Relaxed surfaces of V4W5Mo2 (C2/m)

Miller indices refer to the conventional cell with roughly a = 27.9 Å, b = 4.4 Å, c = 2.7 Å, beta = 93.8°. A slab's termination, or an adsorbate's site, needn't be the most stable one. Unless it was free, the lattice is the bulk crystal's, which may come from another functional.

A (010) slab (8 Mo, 16 V and 20 W atoms), relaxed in r2SCAN:
44
Lattice="2.7066 0 0 0.8792 27.7328 0 0 0 21.2784" pbc="T T F"
Mo 1.787 2.527 7.414
V 0.92 5.06 7.427
W 2.709 7.57 7.412
W 1.779 10.093 7.435
W 1.807 17.64 7.435
W 0.876 20.163 7.412
V 2.666 22.672 7.427
Mo 1.799 25.206 7.414
W 0 0 7.491
V 0.864 12.606 7.48
V 2.722 15.127 7.48
V 0.902 1.243 9.529
W 2.693 3.777 9.532
W 1.798 6.302 9.541
V 0.889 8.829 9.526
V 2.697 18.904 9.526
W 1.788 21.431 9.541
W 0.893 23.956 9.532
V 2.684 26.489 9.529
Mo 2.698 11.343 9.56
W 1.793 13.866 9.569
Mo 0.888 16.39 9.56
W 0 0 11.709
Mo 1.802 2.524 11.718
W 2.702 7.564 11.738
W 1.807 10.09 11.746
V 0.891 12.623 11.749
V 2.695 15.11 11.749
W 1.779 17.643 11.746
W 0.884 20.168 11.738
Mo 1.784 25.209 11.718
V 0.904 5.037 11.753
V 2.682 22.696 11.753
V 0.929 1.261 13.799
W 2.721 3.774 13.843
W 1.793 13.866 13.788
W 0.865 23.959 13.843
V 2.657 26.472 13.799
W 1.79 6.297 13.866
V 0.873 8.806 13.851
Mo 2.713 11.339 13.865
Mo 0.873 16.393 13.865
V 2.713 18.927 13.851
W 1.796 21.436 13.866

A (010) slab with CO added as an adsorbate (1 C, 24 Mo, 1 O, 48 V and 60 W atoms), relaxed in r2SCAN with the first 66 atoms held:
134
Lattice="8.1199 0 0 0.8792 27.7328 0 0 0 21.2784" pbc="T T F"
W 0 0 6.241
W 2.707 0 6.241
W 5.413 0 6.241
Mo 1.787 2.527 6.164
Mo 4.493 2.527 6.164
Mo 7.2 2.527 6.164
V 0.92 5.06 6.177
V 3.627 5.06 6.177
V 6.334 5.06 6.177
W 2.709 7.57 6.162
W 5.416 7.57 6.162
W 8.123 7.57 6.162
W 1.779 10.093 6.185
W 4.485 10.093 6.185
W 7.192 10.093 6.185
V 0.864 12.606 6.23
V 3.571 12.606 6.23
V 6.277 12.606 6.23
V 2.722 15.127 6.23
V 5.429 15.127 6.23
V 8.135 15.127 6.23
W 1.807 17.64 6.185
W 4.514 17.64 6.185
W 7.22 17.64 6.185
W 0.876 20.163 6.162
W 3.583 20.163 6.162
W 6.29 20.163 6.162
V 2.666 22.672 6.177
V 5.372 22.672 6.177
V 8.079 22.672 6.177
Mo 1.799 25.206 6.164
Mo 4.506 25.206 6.164
Mo 7.212 25.206 6.164
V 0.902 1.243 8.279
V 3.608 1.243 8.279
V 6.315 1.243 8.279
W 2.693 3.777 8.282
W 5.4 3.777 8.282
W 8.106 3.777 8.282
W 1.798 6.302 8.291
W 4.504 6.302 8.291
W 7.211 6.302 8.291
V 0.889 8.829 8.276
V 3.595 8.829 8.276
V 6.302 8.829 8.276
Mo 2.698 11.343 8.31
Mo 5.404 11.343 8.31
Mo 8.111 11.343 8.31
W 1.793 13.866 8.319
W 4.5 13.866 8.319
W 7.206 13.866 8.319
Mo 0.888 16.39 8.31
Mo 3.595 16.39 8.31
Mo 6.302 16.39 8.31
V 2.697 18.904 8.276
V 5.404 18.904 8.276
V 8.11 18.904 8.276
W 1.788 21.431 8.291
W 4.495 21.431 8.291
W 7.201 21.431 8.291
W 0.893 23.956 8.282
W 3.599 23.956 8.282
W 6.306 23.956 8.282
V 2.684 26.489 8.279
V 5.391 26.489 8.279
V 8.098 26.489 8.279
W 2.701 0.006 10.458
W 5.405 0.002 10.479
Mo 1.796 2.537 10.48
Mo 4.502 2.531 10.461
Mo 7.216 2.519 10.487
V 0.893 5.048 10.499
V 3.602 5.045 10.505
V 6.311 5.038 10.504
W 2.699 7.571 10.488
W 5.405 7.566 10.489
W 8.11 7.571 10.488
W 1.801 10.094 10.5
W 4.508 10.092 10.5
W 7.213 10.092 10.498
V 0.889 12.625 10.504
V 3.595 12.625 10.504
V 6.303 12.624 10.504
V 2.696 15.108 10.505
V 5.404 15.109 10.503
V 8.11 15.109 10.504
W 1.784 17.641 10.501
W 4.492 17.64 10.5
W 7.198 17.641 10.499
W 0.887 20.167 10.489
W 3.593 20.162 10.488
W 6.301 20.164 10.489
V 2.692 22.69 10.506
V 5.402 22.689 10.5
V 8.101 22.696 10.506
Mo 1.786 25.206 10.461
Mo 4.492 25.203 10.483
Mo 7.199 25.21 10.473
W 8.995 27.729 10.474
W 1.791 13.866 12.545
W 4.501 13.867 12.543
W 7.206 13.868 12.542
V 3.603 1.274 12.59
V 6.325 1.253 12.559
W 2.683 3.797 12.592
W 5.39 3.758 12.595
W 8.099 3.821 12.608
W 1.783 6.323 12.613
W 4.494 6.297 12.614
W 7.198 6.317 12.621
V 0.864 8.827 12.605
V 3.578 8.812 12.605
V 6.279 8.811 12.604
Mo 2.706 11.344 12.62
Mo 5.413 11.342 12.62
Mo 8.12 11.341 12.618
Mo 0.881 16.394 12.621
Mo 3.586 16.388 12.619
Mo 6.295 16.391 12.622
V 2.715 18.921 12.606
V 5.424 18.913 12.603
V 8.131 18.926 12.604
W 1.794 21.425 12.614
W 4.512 21.407 12.617
W 7.211 21.425 12.623
W 3.605 23.911 12.589
W 6.305 23.943 12.596
W 0.896 23.972 12.592
V 2.666 26.453 12.584
V 5.387 26.465 12.602
V 8.081 26.483 12.554
V 0.872 1.283 12.676
C 2.141 0.385 13.752
O 4.113 27.366 13.909

A (010) slab with CO added as an adsorbate (1 C, 24 Mo, 1 O, 48 V and 60 W atoms), relaxed in r2SCAN with the first 66 atoms held:
134
Lattice="8.1199 0 0 0.8792 27.7328 0 0 0 21.2784" pbc="T T F"
W 0 0 6.241
W 2.707 0 6.241
W 5.413 0 6.241
Mo 1.787 2.527 6.164
Mo 4.493 2.527 6.164
Mo 7.2 2.527 6.164
V 0.92 5.06 6.177
V 3.627 5.06 6.177
V 6.334 5.06 6.177
W 2.709 7.57 6.162
W 5.416 7.57 6.162
W 8.123 7.57 6.162
W 1.779 10.093 6.185
W 4.485 10.093 6.185
W 7.192 10.093 6.185
V 0.864 12.606 6.23
V 3.571 12.606 6.23
V 6.277 12.606 6.23
V 2.722 15.127 6.23
V 5.429 15.127 6.23
V 8.135 15.127 6.23
W 1.807 17.64 6.185
W 4.514 17.64 6.185
W 7.22 17.64 6.185
W 0.876 20.163 6.162
W 3.583 20.163 6.162
W 6.29 20.163 6.162
V 2.666 22.672 6.177
V 5.372 22.672 6.177
V 8.079 22.672 6.177
Mo 1.799 25.206 6.164
Mo 4.506 25.206 6.164
Mo 7.212 25.206 6.164
V 0.902 1.243 8.279
V 3.608 1.243 8.279
V 6.315 1.243 8.279
W 2.693 3.777 8.282
W 5.4 3.777 8.282
W 8.106 3.777 8.282
W 1.798 6.302 8.291
W 4.504 6.302 8.291
W 7.211 6.302 8.291
V 0.889 8.829 8.276
V 3.595 8.829 8.276
V 6.302 8.829 8.276
Mo 2.698 11.343 8.31
Mo 5.404 11.343 8.31
Mo 8.111 11.343 8.31
W 1.793 13.866 8.319
W 4.5 13.866 8.319
W 7.206 13.866 8.319
Mo 0.888 16.39 8.31
Mo 3.595 16.39 8.31
Mo 6.302 16.39 8.31
V 2.697 18.904 8.276
V 5.404 18.904 8.276
V 8.11 18.904 8.276
W 1.788 21.431 8.291
W 4.495 21.431 8.291
W 7.201 21.431 8.291
W 0.893 23.956 8.282
W 3.599 23.956 8.282
W 6.306 23.956 8.282
V 2.684 26.489 8.279
V 5.391 26.489 8.279
V 8.098 26.489 8.279
W 0.004 0 10.436
Mo 7.185 25.19 10.442
W 2.709 0.003 10.492
Mo 1.807 2.543 10.467
Mo 4.519 2.512 10.484
Mo 7.211 2.527 10.471
V 0.899 5.046 10.501
V 3.616 5.039 10.51
V 6.318 5.037 10.505
W 2.702 7.569 10.489
W 5.409 7.565 10.49
W 8.116 7.57 10.488
W 1.803 10.093 10.501
W 4.51 10.092 10.501
W 7.216 10.092 10.501
V 0.89 12.625 10.505
V 3.596 12.624 10.504
V 6.303 12.625 10.504
V 2.698 15.108 10.504
V 5.403 15.11 10.504
V 8.11 15.108 10.504
W 1.783 17.64 10.5
W 4.491 17.642 10.5
W 7.196 17.642 10.501
W 0.884 20.165 10.489
W 3.591 20.163 10.489
W 6.299 20.168 10.489
V 2.684 22.691 10.502
V 5.379 22.69 10.506
V 8.099 22.693 10.507
Mo 1.774 25.204 10.481
Mo 4.481 25.211 10.485
W 6.303 27.72 10.479
V 0.89 1.336 12.544
W 1.795 13.866 12.542
W 4.499 13.867 12.541
W 7.206 13.868 12.541
V 6.359 1.232 12.613
V 3.679 1.265 12.571
W 2.717 3.793 12.579
W 5.424 3.763 12.607
W 8.12 3.796 12.596
W 1.789 6.316 12.617
W 4.509 6.305 12.618
W 7.204 6.319 12.621
V 0.877 8.81 12.603
V 3.577 8.808 12.603
V 6.289 8.815 12.603
Mo 2.706 11.339 12.622
Mo 5.412 11.342 12.623
Mo 8.118 11.346 12.621
Mo 0.881 16.39 12.619
Mo 3.59 16.392 12.623
Mo 6.292 16.395 12.62
V 2.715 18.915 12.599
V 5.427 18.931 12.602
V 8.125 18.923 12.603
W 1.803 21.42 12.615
W 4.503 21.424 12.617
W 7.211 21.436 12.615
W 0.89 23.943 12.596
W 3.589 23.951 12.606
W 6.298 23.969 12.595
V 8.045 26.437 12.591
V 5.398 26.456 12.573
V 2.656 26.478 12.658
C 1.031 27.48 13.704
O 1.335 0.124 14.146
